Relaxed structures from a DFT study of a free-standing 3.08 nm thick (100) film of Ir (Fm-3m); 16 atomic layers

They can include metastable forms, forms that only their symmetry keeps from distorting, and reference structures, such as a clean host or a free molecule. Many lattices were held, and may come from another functional.

A film (16 Ir atoms), relaxed in PBEsol:
16
Lattice="2.724 0 0 0 2.724 0 0 0 43.9" pbc="T T F"
Ir 1.362 1.362 7.714
Ir 0 0 9.519
Ir 1.362 1.362 11.444
Ir 0 0 13.363
Ir 1.362 1.362 15.266
Ir 0 0 17.173
Ir 1.362 1.362 19.087
Ir 0 0 20.996
Ir 1.362 1.362 22.904
Ir 0 0 24.813
Ir 1.362 1.362 26.727
Ir 0 0 28.634
Ir 1.362 1.362 30.537
Ir 0 0 32.456
Ir 1.362 1.362 34.381
Ir 0 0 36.186

A film (16 Ir atoms), relaxed in r2SCAN:
16
Lattice="2.724 0 0 0 2.724 0 0 0 43.9" pbc="T T F"
Ir 1.362 1.362 7.592
Ir 0 0 9.411
Ir 1.362 1.362 11.357
Ir 0 0 13.286
Ir 1.362 1.362 15.209
Ir 0 0 17.133
Ir 1.362 1.362 19.063
Ir 0 0 20.988
Ir 1.362 1.362 22.912
Ir 0 0 24.837
Ir 1.362 1.362 26.767
Ir 0 0 28.691
Ir 1.362 1.362 30.614
Ir 0 0 32.543
Ir 1.362 1.362 34.489
Ir 0 0 36.308
